Relaxed structures: SrLaTi2O6

One point defect at a time was put into SrLaTi2O6: Ti vacancy; La vacancy. The perfect cell has 40 atoms. Its lattice was held, and the atoms relaxed.

SrLaTi2O6 (I-42m), relaxed in PBEsol:
{"group": "I-42m", "cell": {"a": 5.484, "c": 7.868}, "sites": [["La", "2b", 0, 0, 0.5], ["O", "4c", 0, 0.5, 0], ["O", "8i", 0.2086, 0.2086, 0.2546], ["Sr", "2a", 0, 0, 0], ["Ti", "4d", 0, 0.5, 0.25]]}

SrLaTi2O6 (I-42m), relaxed in r2SCAN+SOC:
{"group": "I-42m", "cell": {"a": 5.519, "c": 7.906}, "sites": [["La", "2b", 0, 0, 0.5], ["O", "4c", 0, 0.5, 0], ["O", "8i", 0.2108, 0.2108, 0.2545], ["Sr", "2a", 0, 0, 0], ["Ti", "4d", 0, 0.5, 0.25]]}

A neutral Ti vacancy in SrLaTi2O6 (I-42m), 40-atom cell, relaxed in r2SCAN:
{"group": "I-4", "cell": {"a": 7.806, "c": 15.812}, "sites": [["La", "8g", 0.2186, 0.7752, 0.6124], ["O", "4e", 0, 0, 0.1215], ["O", "4e", 0, 0, 0.3625], ["O", "4f", 0, 0.5, 0.1246], ["O", "4f", 0, 0.5, 0.6273], ["O", "8g", 0.0376, 0.264, 0.503], ["O", "8g", 0.0407, 0.7474, 0.2433], ["O", "8g", 0.0432, 0.749, 0.7491], ["O", "8g", 0.0451, 0.2484, 0.9974], ["Sr", "8g", 0.247, 0.7517, 0.3751], ["Ti", "2a", 0, 0, 0], ["Ti", "2c", 0, 0.5, 0.25], ["Ti", "2d", 0, 0.5, 0.75], ["Ti", "4e", 0, 0, 0.2448], ["Ti", "4f", 0, 0.5, 0.0011]]}

A neutral Ti vacancy in SrLaTi2O6 (I-42m), 40-atom cell, relaxed in PBEsol:
{"group": "I-4", "cell": {"a": 7.756, "c": 15.736}, "sites": [["La", "8g", 0.2169, 0.7756, 0.6119], ["O", "4e", 0, 0, 0.1217], ["O", "4e", 0, 0, 0.3635], ["O", "4f", 0, 0.5, 0.1244], ["O", "4f", 0, 0.5, 0.6274], ["O", "8g", 0.0397, 0.2628, 0.5041], ["O", "8g", 0.044, 0.7474, 0.2429], ["O", "8g", 0.0464, 0.7493, 0.7486], ["O", "8g", 0.0477, 0.2485, 0.9973], ["Sr", "8g", 0.2478, 0.7509, 0.3747], ["Ti", "2a", 0, 0, 0], ["Ti", "2c", 0, 0.5, 0.25], ["Ti", "2d", 0, 0.5, 0.75], ["Ti", "4e", 0, 0, 0.2449], ["Ti", "4f", 0, 0.5, 0.0014]]}

A neutral Ti vacancy in SrLaTi2O6 (I-42m), 40-atom cell, relaxed in r2SCAN+SOC:
{"group": "I-4", "cell": {"a": 7.805, "c": 15.812}, "sites": [["La", "8g", 0.2186, 0.7752, 0.6124], ["O", "4e", 0, 0, 0.1215], ["O", "4e", 0, 0, 0.3625], ["O", "4f", 0, 0.5, 0.1246], ["O", "4f", 0, 0.5, 0.6273], ["O", "8g", 0.0377, 0.264, 0.503], ["O", "8g", 0.0407, 0.7474, 0.2433], ["O", "8g", 0.0431, 0.749, 0.7491], ["O", "8g", 0.0452, 0.2484, 0.9974], ["Sr", "8g", 0.247, 0.7517, 0.3751], ["Ti", "2a", 0, 0, 0], ["Ti", "2c", 0, 0.5, 0.25], ["Ti", "2d", 0, 0.5, 0.75], ["Ti", "4e", 0, 0, 0.2448], ["Ti", "4f", 0, 0.5, 0.0011]]}

A neutral La vacancy in SrLaTi2O6 (I-42m), 40-atom cell, relaxed in r2SCAN:
{"group": "I-4m2", "cell": {"a": 7.806, "c": 15.812}, "sites": [["La", "2b", 0, 0, 0.5], ["La", "2c", 0, 0.5, 0.25], ["La", "2d", 0, 0.5, 0.75], ["O", "8g", 0.2373, 0.2373, 0.5], ["O", "8h", 0.2439, 0.2561, 0.25], ["O", "8i", 0, 0.2184, 0.3759], ["O", "8i", 0, 0.2362, 0.8689], ["O", "8i", 0, 0.2769, 0.6297], ["O", "8i", 0, 0.2878, 0.1277], ["Sr", "4e", 0, 0, 0.2513], ["Sr", "4f", 0, 0.5, 0.5012], ["Ti", "16j", 0.246, 0.2465, 0.1232]]}

A neutral La vacancy in SrLaTi2O6 (I-42m), 40-atom cell, relaxed in PBEsol:
{"group": "I-4m2", "cell": {"a": 7.756, "c": 15.736}, "sites": [["La", "2b", 0, 0, 0.5], ["La", "2c", 0, 0.5, 0.25], ["La", "2d", 0, 0.5, 0.75], ["O", "8g", 0.2367, 0.2367, 0.5], ["O", "8h", 0.2424, 0.2576, 0.25], ["O", "8i", 0, 0.2138, 0.3761], ["O", "8i", 0, 0.2329, 0.8685], ["O", "8i", 0, 0.2808, 0.6305], ["O", "8i", 0, 0.292, 0.1271], ["Sr", "4e", 0, 0, 0.2515], ["Sr", "4f", 0, 0.5, 0.5016], ["Ti", "16j", 0.2461, 0.2469, 0.1233]]}

A neutral La vacancy in SrLaTi2O6 (I-42m), 40-atom cell, relaxed in r2SCAN+SOC:
{"group": "I-4m2", "cell": {"a": 7.805, "c": 15.812}, "sites": [["La", "2b", 0, 0, 0.5], ["La", "2c", 0, 0.5, 0.25], ["La", "2d", 0, 0.5, 0.75], ["O", "8g", 0.2373, 0.2373, 0.5], ["O", "8h", 0.2439, 0.2561, 0.25], ["O", "8i", 0, 0.2184, 0.376], ["O", "8i", 0, 0.2362, 0.8689], ["O", "8i", 0, 0.2769, 0.6297], ["O", "8i", 0, 0.2877, 0.1277], ["Sr", "4e", 0, 0, 0.2513], ["Sr", "4f", 0, 0.5, 0.5012], ["Ti", "16j", 0.246, 0.2465, 0.1232]]}
